Relaxed structures from a DFT study of these cases:
- H2 adsorbed on a full inhibitor layer of 3-hexyne (bound by hexyne + H* → C6H11*; 3.0 per nm²) on hydroxylated monoclinic ZrO2(-111), with 4.5 bridging OH per nm²
- the reaction C6H11O* + H2 → C6H12O + H* at a full inhibitor layer of 3-hexyne (bound by hexyne + H* → C6H11*; 3.0 per nm²) on hydroxylated monoclinic ZrO2(-111), with 4.5 bridging OH per nm²
- the reaction C6H11* + H2 → C6H12 + H* at a full inhibitor layer of 3-hexyne (bound by hexyne + H* → C6H11*; 3.0 per nm²) on hydroxylated monoclinic ZrO2(-111), with 4.5 bridging OH per nm²

They can include metastable forms and reference structures, such as a clean host or a free molecule. Learned potentials proposed many of the starting structures, and made any amorphous part.

A slab (C24H54O78Zr36), relaxed in r2SCAN+rVV10 with the first 45 atoms held:
192
Lattice="11.9703 0 0 -4.9808 11.1149 0 0 0 30" pbc="T T F"
H 0.136 2.003 6.001
H 6.455 5.707 6.001
H 0.808 9.414 6
H 7.439 2.711 6.131
H 1.79 6.416 6.131
H -3.862 10.115 6.135
O -0.314 2.757 6.399
O 6.005 6.461 6.4
O 0.357 10.167 6.4
O 7.946 3.331 6.665
O 2.297 7.037 6.664
O -3.355 10.739 6.665
O 10.665 0.424 7.316
O 5.014 4.129 7.315
O -0.636 7.834 7.316
O 4.149 0.677 7.63
O 8.146 0.699 7.563
Zr 9.684 2.355 7.648
O -1.501 4.382 7.631
O 2.496 4.404 7.561
Zr 4.033 6.059 7.648
O -3.155 8.109 7.562
O 4.819 8.087 7.63
Zr -1.617 9.764 7.648
Zr 3.741 2.632 8.046
Zr -1.91 6.337 8.046
Zr 4.411 10.042 8.046
Zr 6.226 0.108 8.101
Zr 0.575 3.813 8.1
Zr 6.894 7.518 8.101
O 1.751 2.014 8.175
O 8.07 5.719 8.178
O 2.42 9.424 8.178
Zr 0.501 0.4 8.405
Zr 6.821 4.106 8.405
Zr 1.17 7.811 8.405
O 5.89 2.14 8.743
O 0.24 5.845 8.743
O 6.559 9.55 8.743
O -0.659 2.231 9.026
O 5.661 5.936 9.027
O 0.01 9.641 9.027
O 8.57 3.07 9.241
O 2.919 6.775 9.241
O -2.731 10.48 9.241
O 3.795 3.019 9.985
O -1.855 6.711 9.985
O 4.468 10.425 9.981
O 6.677 0.181 10.311
O 1.027 3.891 10.31
O 7.349 7.594 10.31
O 0.244 0.317 10.545
O 6.569 4.023 10.539
O 0.911 7.726 10.539
Zr 5.555 2.034 10.845
Zr 6.225 9.437 10.844
Zr -0.093 5.737 10.851
O 4.253 0.471 11.045
O 4.917 7.868 11.04
O -1.403 4.167 11.057
Zr -0.264 2.328 11.17
Zr 6.051 6.034 11.151
Zr 0.389 9.74 11.172
Zr 8.625 3.538 11.265
Zr 2.964 7.251 11.271
Zr -2.681 10.977 11.268
O 9.749 1.72 11.433
O 4.102 5.445 11.434
O -1.567 9.148 11.407
Zr 8.418 0.151 11.567
Zr 2.769 3.873 11.583
Zr -2.869 7.571 11.574
O 1.804 1.879 11.893
O 8.131 5.554 11.883
O 2.449 9.267 11.891
O 7.298 1.988 12.079
O 1.649 5.701 12.079
O -3.999 9.401 12.082
O 4.567 2.961 12.427
O -1.089 6.663 12.434
O 5.168 10.27 12.426
O -0.186 2.833 13.174
O 6.178 6.539 13.172
O 0.421 10.162 13.207
O -2.307 11.064 13.429
O 8.943 3.641 13.486
O 3.299 7.348 13.483
O 8.085 0.034 13.671
O 2.468 3.776 13.689
O -3.19 7.475 13.677
Zr 7.872 5.463 14.028
Zr 2.185 9.18 14.048
O 0.204 0.195 14.063
Zr 1.516 1.757 14.069
Zr 7.714 2.016 14.335
Zr -3.568 9.505 14.278
Zr 4.579 3.313 14.369
O 6.606 3.875 14.391
Zr 2.071 5.747 14.377
Zr -1.081 7.011 14.391
O 0.933 7.595 14.391
Zr 5.235 10.714 14.355
O 5.729 1.469 14.623
O 0.081 5.18 14.595
Zr -1.26 3.593 14.724
Zr 5.063 7.305 14.694
O 6.478 8.938 14.746
O 9.812 1.579 14.764
O 4.212 5.347 14.84
Zr -0.637 10.988 14.786
O -1.542 8.987 14.923
O 3.318 1.814 15.097
O -2.334 5.482 15.111
O 3.981 9.153 15.135
O 0.388 2.598 15.736
O 1.156 10.091 15.744
O 6.85 6.301 15.777
O -3.207 10.701 16.041
H 1.664 10.771 16.208
O 7.768 1.854 16.44
O 2.083 5.724 16.394
H 0.859 3.052 16.456
H 6.39 4.06 16.789
H 8.601 4.227 16.847
C 6.038 6.15 16.829
H 0.539 7.783 16.798
H 3.692 1.001 16.988
H 5.778 8.228 16.958
C 8.87 2.171 17.104
H -0.774 6.605 17.104
C -2.465 10.397 17.099
C 9.292 3.465 17.198
H -3.181 8.392 17.212
H 9.259 0.095 17.262
H 4.754 4.524 17.275
C 5.382 7.262 17.273
H 2.64 3.46 17.43
C 5.817 4.77 17.386
C 3.601 0.023 17.456
H 10.689 1.119 17.468
H -0.882 4.602 17.532
C 1.702 5.322 17.596
C 0.008 7.222 17.567
C 9.627 1.02 17.72
H 3.425 7.8 17.808
C -2.968 9.226 17.892
H 6.979 10.011 17.952
H 5.987 1.23 18.13
C -1.569 3.95 18.085
C 2.024 4.094 18.071
H 2.301 9.671 18.093
H -0.498 7.941 18.206
C 4.267 7.271 18.266
H -0.954 3.113 18.416
H 3.916 6.252 18.441
C 0.958 6.363 18.394
H 0.112 10.027 18.536
H -2.218 8.883 18.604
C -4.242 9.62 18.644
H 2.581 9.945 18.727
C -0.528 10.903 18.673
H 0.617 1.804 18.791
C 6.216 4.651 18.859
H 1.698 7.024 18.861
C 5.321 1.004 18.97
H 7.178 5.129 19.04
H 9.386 5.651 18.972
H 2.311 1.502 19.104
H 4.698 1.887 19.141
H 6.309 3.601 19.138
C 9.451 0.938 19.238
H 0.424 5.889 19.216
H 7.304 8.758 19.157
C -2.094 4.728 19.294
C 1.724 3.564 19.442
H 4.913 8.984 19.431
H -4.03 10.396 19.382
H 8.395 0.866 19.504
C 1.445 2.064 19.455
H 5.48 5.115 19.516
H -1.156 10.689 19.548
H 9.967 0.064 19.64
C 4.607 7.949 19.59
H 9.86 1.82 19.733
H 9.142 4.135 19.843
H 5.936 0.853 19.86
H 0.875 4.095 19.881
H -1.293 4.999 19.984
H 2.57 3.759 20.118
H 5.423 7.436 20.102
H 3.74 7.955 20.256
H 1.198 1.715 20.461

A slab (C24H52O78Zr36), relaxed in r2SCAN+rVV10 with the first 45 atoms held:
190
Lattice="11.9703 0 0 -4.9808 11.1149 0 0 0 30" pbc="T T F"
H 0.136 2.003 6.001
H 6.455 5.707 6.001
H 0.808 9.414 6
H 7.439 2.711 6.131
H 1.79 6.416 6.131
H -3.862 10.115 6.135
O -0.314 2.757 6.399
O 6.005 6.461 6.4
O 0.357 10.167 6.4
O 7.946 3.331 6.665
O 2.297 7.037 6.664
O -3.355 10.739 6.665
O 10.665 0.424 7.316
O 5.014 4.129 7.315
O -0.636 7.834 7.316
O 4.149 0.677 7.63
O 8.146 0.699 7.563
Zr 9.684 2.355 7.648
O -1.501 4.382 7.631
O 2.496 4.404 7.561
Zr 4.033 6.059 7.648
O -3.155 8.109 7.562
O 4.819 8.087 7.63
Zr -1.617 9.764 7.648
Zr 3.741 2.632 8.046
Zr -1.91 6.337 8.046
Zr 4.411 10.042 8.046
Zr 6.226 0.108 8.101
Zr 0.575 3.813 8.1
Zr 6.894 7.518 8.101
O 1.751 2.014 8.175
O 8.07 5.719 8.178
O 2.42 9.424 8.178
Zr 0.501 0.4 8.405
Zr 6.821 4.106 8.405
Zr 1.17 7.811 8.405
O 5.89 2.14 8.743
O 0.24 5.845 8.743
O 6.559 9.55 8.743
O -0.659 2.231 9.026
O 5.661 5.936 9.027
O 0.01 9.641 9.027
O 8.57 3.07 9.241
O 2.919 6.775 9.241
O -2.731 10.48 9.241
O 3.794 3.019 9.985
O -1.857 6.709 9.986
O 4.469 10.423 9.982
O 6.676 0.181 10.311
O 1.026 3.89 10.309
O 7.35 7.594 10.311
O 0.245 0.316 10.546
O 6.569 4.024 10.538
O 0.91 7.726 10.539
Zr 5.554 2.034 10.845
Zr 6.227 9.437 10.845
Zr -0.093 5.736 10.851
O 4.253 0.471 11.047
O 4.918 7.869 11.044
O -1.403 4.167 11.059
Zr -0.265 2.328 11.169
Zr 6.052 6.034 11.151
Zr 0.388 9.739 11.171
Zr 8.624 3.538 11.265
Zr 2.964 7.251 11.27
Zr -2.68 10.975 11.269
O 9.748 1.721 11.432
O 4.101 5.446 11.432
O -1.568 9.147 11.406
Zr 8.418 0.151 11.565
Zr 2.768 3.874 11.582
Zr -2.869 7.569 11.578
O 1.803 1.879 11.894
O 8.13 5.553 11.888
O 2.451 9.267 11.887
O 7.297 1.989 12.078
O 1.649 5.701 12.078
O -3.998 9.401 12.088
O 4.567 2.965 12.425
O -1.091 6.662 12.434
O 5.176 10.278 12.426
O -0.192 2.824 13.176
O 6.178 6.534 13.174
O 0.421 10.154 13.205
O -2.307 11.066 13.431
O 8.935 3.639 13.488
O 3.296 7.348 13.481
O 8.085 0.034 13.665
O 2.466 3.775 13.687
O -3.193 7.47 13.682
Zr 7.866 5.461 14.037
Zr 2.183 9.179 14.044
O 0.212 0.194 14.093
Zr 1.518 1.761 14.07
Zr 7.707 2.012 14.333
Zr -3.562 9.504 14.285
Zr 4.575 3.314 14.368
O 6.602 3.873 14.406
Zr 2.068 5.745 14.379
Zr -1.082 7.002 14.393
O 0.933 7.588 14.39
Zr 5.237 10.715 14.356
O 5.722 1.466 14.605
O 0.076 5.173 14.585
Zr -1.265 3.586 14.725
Zr 5.06 7.309 14.688
O 6.483 8.937 14.745
O 9.807 1.579 14.768
O 4.205 5.349 14.838
Zr -0.637 10.984 14.787
O -1.536 8.979 14.914
O 3.316 1.819 15.104
O -2.339 5.473 15.121
O 3.984 9.158 15.126
O 0.385 2.599 15.739
O 1.162 10.086 15.735
O 6.833 6.302 15.791
O -3.156 10.691 16.06
H 1.673 10.747 16.223
O 7.744 1.823 16.435
O 2.071 5.694 16.396
H 0.856 3.055 16.457
H 6.343 4.082 16.826
C 6.006 6.173 16.834
H 0.507 7.739 16.781
H 8.569 4.198 16.859
H 5.774 8.252 16.928
H 3.772 0.961 16.96
C 8.84 2.141 17.106
H -0.802 6.557 17.1
C -2.404 10.377 17.107
H 9.278 0.069 17.214
C 9.258 3.436 17.214
H -3.092 8.366 17.232
H 4.7 4.565 17.271
C 5.355 7.301 17.253
H 2.639 3.443 17.441
C 5.762 4.802 17.404
C -1.293 11.097 17.431
H 10.667 1.123 17.519
H -0.896 4.541 17.565
C 1.687 5.297 17.599
C -0.023 7.183 17.555
C 9.599 0.989 17.718
H 3.409 7.918 17.765
C -2.92 9.215 17.906
H 7.017 9.972 17.874
C -1.614 3.921 18.115
C 2.014 4.072 18.079
H 5.946 1.393 18.178
C 4.227 7.354 18.231
H -0.528 7.91 18.186
C 0.934 6.338 18.388
H 3.838 6.348 18.402
H 0.37 10.09 18.353
H -1.031 3.079 18.49
C -4.229 9.597 18.6
C -0.377 10.855 18.6
H 0.613 1.772 18.748
H -2.194 8.894 18.651
H 1.668 7.009 18.848
C 6.125 4.699 18.887
H 9.336 5.658 18.922
C 5.321 1.027 18.999
H 2.303 1.473 19.086
H 7.092 5.159 19.085
H 7.309 8.732 19.101
C 9.352 0.851 19.222
H 4.601 1.812 19.244
H 6.186 3.652 19.186
H 0.405 5.866 19.214
C 9.815 4.745 19.285
H -4.059 10.38 19.341
H 8.308 0.605 19.422
C 1.428 2.026 19.43
C 1.696 3.529 19.441
H 4.927 9.04 19.403
H 5.382 5.189 19.517
H -0.937 10.47 19.459
H 9.976 0.064 19.646
C 4.579 8.019 19.561
H 9.584 1.779 19.746
H 9.068 4.176 19.843
H 5.961 0.877 19.871
H 0.834 4.049 19.868
H -1.364 5.037 19.98
H 2.528 3.725 20.134
H 5.37 7.476 20.081
H 3.706 8.061 20.217
H 1.166 1.663 20.427

A slab (C24H52O78Zr36), relaxed in r2SCAN+rVV10 with the first 45 atoms held:
190
Lattice="11.9703 0 0 -4.9808 11.1149 0 0 0 30" pbc="T T F"
H 0.136 2.003 6.001
H 6.455 5.707 6.001
H 0.808 9.414 6
H 7.439 2.711 6.131
H 1.79 6.416 6.131
H -3.862 10.115 6.135
O -0.314 2.757 6.399
O 6.005 6.461 6.4
O 0.357 10.167 6.4
O 7.946 3.331 6.665
O 2.297 7.037 6.664
O -3.355 10.739 6.665
O 10.665 0.424 7.316
O 5.014 4.129 7.315
O -0.636 7.834 7.316
O 4.149 0.677 7.63
O 8.146 0.699 7.563
Zr 9.684 2.355 7.648
O -1.501 4.382 7.631
O 2.496 4.404 7.561
Zr 4.033 6.059 7.648
O -3.155 8.109 7.562
O 4.819 8.087 7.63
Zr -1.617 9.764 7.648
Zr 3.741 2.632 8.046
Zr -1.91 6.337 8.046
Zr 4.411 10.042 8.046
Zr 6.226 0.108 8.101
Zr 0.575 3.813 8.1
Zr 6.894 7.518 8.101
O 1.751 2.014 8.175
O 8.07 5.719 8.178
O 2.42 9.424 8.178
Zr 0.501 0.4 8.405
Zr 6.821 4.106 8.405
Zr 1.17 7.811 8.405
O 5.89 2.14 8.743
O 0.24 5.845 8.743
O 6.559 9.55 8.743
O -0.659 2.231 9.026
O 5.661 5.936 9.027
O 0.01 9.641 9.027
O 8.57 3.07 9.241
O 2.919 6.775 9.241
O -2.731 10.48 9.241
O 3.793 3.011 9.989
O -1.858 6.708 9.984
O 4.465 10.419 9.984
O 6.677 0.18 10.315
O 1.028 3.889 10.308
O 7.345 7.594 10.31
O 0.244 0.317 10.544
O 6.569 4.021 10.539
O 0.912 7.724 10.539
Zr 5.555 2.033 10.848
Zr -0.09 5.734 10.849
Zr 6.221 9.439 10.848
O 4.255 0.47 11.062
O -1.402 4.169 11.061
Zr 6.052 6.032 11.148
O 4.918 7.868 11.058
Zr -0.266 2.327 11.164
Zr 0.392 9.737 11.17
Zr 8.625 3.538 11.263
Zr 2.962 7.244 11.275
Zr -2.681 10.972 11.268
O 9.745 1.723 11.425
O 4.099 5.441 11.423
O -1.569 9.151 11.399
Zr 8.42 0.147 11.575
Zr 2.77 3.873 11.586
Zr -2.872 7.576 11.571
O 1.804 1.874 11.893
O 8.13 5.556 11.882
O 2.454 9.259 11.894
O 7.298 1.987 12.085
O 1.646 5.694 12.085
O -4.001 9.406 12.078
O 4.574 2.969 12.435
O -1.08 6.683 12.422
O 5.181 10.292 12.431
O -0.194 2.815 13.168
O 6.165 6.506 13.174
O 0.42 10.128 13.207
O -2.323 11.06 13.448
O 8.928 3.649 13.483
O 3.279 7.323 13.486
O 8.08 0.024 13.676
O 2.471 3.765 13.692
O -3.202 7.472 13.668
Zr 7.863 5.464 14.029
O 0.206 0.19 14.127
Zr 1.514 1.758 14.06
Zr 2.176 9.16 14.052
Zr 7.717 2.011 14.332
Zr -3.575 9.497 14.291
Zr 4.576 3.302 14.381
O 6.606 3.865 14.437
Zr 2.062 5.723 14.409
Zr -1.078 7.007 14.374
Zr 5.228 10.713 14.372
O 0.943 7.571 14.49
O 5.724 1.462 14.604
O 0.069 5.166 14.553
O 9.8 1.594 14.741
Zr -1.267 3.584 14.715
Zr 5.055 7.3 14.688
O 6.46 8.918 14.703
Zr -0.623 10.983 14.788
O 4.202 5.342 14.862
O -1.532 8.981 14.889
O 3.308 1.793 15.112
O -2.333 5.499 15.101
O 3.971 9.132 15.12
O 0.375 2.593 15.722
O 1.175 10.101 15.736
O 6.839 6.303 15.787
O -3.254 10.545 16.148
H 1.692 10.775 16.202
O 7.775 1.737 16.447
O 2.046 5.514 16.426
H 0.848 2.992 16.475
H 8.546 4.124 16.533
H 11.04 0.602 16.885
H 6.421 4.126 16.895
C 6.035 6.199 16.852
H 5.858 8.284 16.929
H 4.651 10.567 16.857
H -3.063 8.181 17.016
H 3.598 0.923 17.069
C 9.204 3.466 17.093
C -2.369 10.195 17.065
C 8.761 2.178 17.205
H 2.718 3.139 17.177
H 4.733 4.563 17.158
H -0.999 4.679 17.3
C 5.421 7.347 17.274
C 5.767 4.827 17.414
H -0.312 6.8 17.36
H 1.187 7.72 17.384
C -1.322 11.006 17.408
C 10.244 0.128 17.468
C 1.85 4.996 17.624
C -2.621 8.876 17.74
C 2.217 3.73 17.943
C -1.749 4.181 17.934
H 3.535 8.076 17.877
H 5.972 1.258 18.029
C 0.516 7.123 18.001
C 9.352 1.17 18.149
H -1.684 8.441 18.079
H 8.963 5.919 18.207
H 0.384 9.941 18.157
H 5.743 10.614 18.219
C 4.321 7.428 18.282
H 3.869 6.442 18.395
H -1.176 3.478 18.541
C -0.321 10.707 18.493
H 8.514 0.659 18.636
H 1.668 1.08 18.559
C 1.208 5.93 18.63
H 7.458 9.499 18.591
C 9.575 5.249 18.817
H 0.102 7.763 18.78
C 5.433 0.846 18.886
H 9.92 1.678 18.93
H 0.216 1.999 18.919
C 5.949 4.696 18.929
C -3.577 9.048 18.922
H 6.129 3.651 19.187
H 0.498 5.365 19.238
H 4.754 1.618 19.254
C 1.235 1.8 19.254
C 2.059 3.089 19.289
H 6.8 5.279 19.279
H -1.653 5.855 19.342
H 1.972 6.285 19.331
H 8.161 8.082 19.374
H -0.822 10.297 19.38
H 5.066 5.026 19.476
H 8.926 4.781 19.559
C 4.75 7.971 19.646
H 5.15 8.983 19.561
H 6.16 0.638 19.674
H 3.05 2.855 19.7
H -3.145 9.694 19.688
H 1.612 3.791 19.998
H 5.526 7.347 20.094
H 1.184 1.332 20.241
H 3.901 8.007 20.333

A slab (C18H42O78Zr36), relaxed in r2SCAN+rVV10 with the first 45 atoms held:
174
Lattice="11.9703 0 0 -4.9808 11.1149 0 0 0 30" pbc="T T F"
H 0.136 2.003 6.001
H 6.455 5.707 6.001
H 0.808 9.414 6
H 7.439 2.711 6.131
H 1.79 6.416 6.131
H -3.862 10.115 6.135
O -0.314 2.757 6.399
O 6.005 6.461 6.4
O 0.357 10.167 6.4
O 7.946 3.331 6.665
O 2.297 7.037 6.664
O -3.355 10.739 6.665
O 10.665 0.424 7.316
O 5.014 4.129 7.315
O -0.636 7.834 7.316
O 4.149 0.677 7.63
O 8.146 0.699 7.563
Zr 9.684 2.355 7.648
O -1.501 4.382 7.631
O 2.496 4.404 7.561
Zr 4.033 6.059 7.648
O -3.155 8.109 7.562
O 4.819 8.087 7.63
Zr -1.617 9.764 7.648
Zr 3.741 2.632 8.046
Zr -1.91 6.337 8.046
Zr 4.411 10.042 8.046
Zr 6.226 0.108 8.101
Zr 0.575 3.813 8.1
Zr 6.894 7.518 8.101
O 1.751 2.014 8.175
O 8.07 5.719 8.178
O 2.42 9.424 8.178
Zr 0.501 0.4 8.405
Zr 6.821 4.106 8.405
Zr 1.17 7.811 8.405
O 5.89 2.14 8.743
O 0.24 5.845 8.743
O 6.559 9.55 8.743
O -0.659 2.231 9.026
O 5.661 5.936 9.027
O 0.01 9.641 9.027
O 8.57 3.07 9.241
O 2.919 6.775 9.241
O -2.731 10.48 9.241
O 3.799 3.022 9.983
O -1.864 6.702 9.986
O 4.462 10.405 9.994
O 6.682 0.174 10.318
O 1.023 3.892 10.304
O 7.35 7.601 10.318
O 0.242 0.311 10.543
O 6.567 4.019 10.541
O 0.916 7.73 10.539
Zr -0.094 5.737 10.847
Zr 5.556 2.031 10.851
Zr 6.228 9.438 10.852
O 4.254 0.469 11.042
O -1.401 4.165 11.079
O 4.92 7.874 11.065
Zr -0.271 2.328 11.155
Zr 6.057 6.033 11.153
Zr 0.39 9.737 11.176
Zr 8.62 3.53 11.269
Zr 2.964 7.249 11.278
Zr -2.679 10.97 11.251
O 9.737 1.715 11.409
O 4.106 5.445 11.432
O -1.574 9.15 11.385
Zr 8.418 0.144 11.587
Zr 2.775 3.879 11.571
Zr -2.869 7.574 11.588
O 1.801 1.883 11.868
O 8.127 5.547 11.887
O 2.452 9.257 11.919
O 7.295 1.977 12.084
O 1.653 5.701 12.069
O -3.998 9.411 12.114
O 4.555 2.946 12.435
O -1.08 6.687 12.414
O 5.217 10.321 12.45
O -0.218 2.727 13.174
O 6.155 6.52 13.174
O 0.418 10.147 13.205
O -2.327 11.08 13.393
O 8.93 3.615 13.49
O 3.278 7.334 13.503
O 8.075 0.021 13.696
O 2.472 3.767 13.677
O -3.206 7.439 13.684
Zr 1.53 1.771 14.023
Zr 7.861 5.447 14.034
Zr 2.153 9.165 14.073
O 0.262 0.189 14.349
Zr 7.687 2.01 14.345
Zr -3.522 9.5 14.319
Zr 4.564 3.302 14.387
O 6.573 3.868 14.356
Zr 2.057 5.721 14.401
Zr -1.086 6.954 14.377
Zr 5.245 10.695 14.39
O 0.055 5.12 14.457
O 0.945 7.553 14.504
O 5.705 1.464 14.634
Zr -1.269 3.547 14.733
Zr 5.064 7.293 14.701
O 6.495 8.919 14.734
O 9.802 1.56 14.8
O -1.482 8.933 14.763
Zr -0.702 10.974 14.781
O 4.182 5.351 14.903
O 3.296 1.802 15.14
O -2.342 5.431 15.121
O 3.976 9.147 15.145
O 0.475 2.664 15.733
O 6.829 6.286 15.752
O 1.056 10.09 15.783
O -2.62 10.555 16.036
H 1.002 3.322 16.214
H 1.576 10.766 16.237
H 1.913 0.198 16.432
O 7.772 2.075 16.434
O 1.925 5.425 16.396
H 6.241 4.128 16.802
H -0.5 6.457 16.78
H 8.986 4.253 16.947
C 6.088 6.233 16.871
H 6.026 8.314 16.896
H 9.288 0.116 17.083
C 8.863 2.189 17.177
H 1.733 7.818 17.205
C 9.516 3.379 17.319
C 5.577 7.416 17.318
H -0.614 8.164 17.307
H 4.711 4.738 17.462
C 5.797 4.88 17.46
C -0.277 7.165 17.589
C 1.809 5.76 17.684
C 9.274 0.908 17.845
H -0.618 4.373 17.791
C 1.225 7.131 17.89
H 3.846 8.288 18.159
H 10.278 0.987 18.263
C -1.307 3.656 18.251
H -0.708 2.757 18.412
H 2.573 3.946 18.351
H -0.867 6.822 18.441
H 7.263 0.436 18.514
C 4.661 7.627 18.478
C 2.166 4.907 18.662
H 4.191 6.689 18.778
C 8.27 0.507 18.929
C 6.344 4.692 18.875
H 7.414 4.898 18.913
H 1.414 7.49 18.904
H 6.196 3.658 19.193
H 9.641 5.152 19.449
H 5.82 9.239 19.365
H 3.551 10.654 19.36
C -1.757 4.233 19.594
H 5.843 5.342 19.592
H 8.25 1.245 19.733
C 5.382 8.282 19.66
H 6.193 7.65 20.025
H 9.57 3.528 20.126
C 2.067 5.15 20.138
H -0.902 4.47 20.231
H 1.208 5.788 20.368
H 2.948 5.697 20.509
H 4.693 8.467 20.487
H 1.083 3.269 20.598
H 2.836 3.22 20.753
C 1.955 3.844 20.92
H 1.868 4.023 21.993
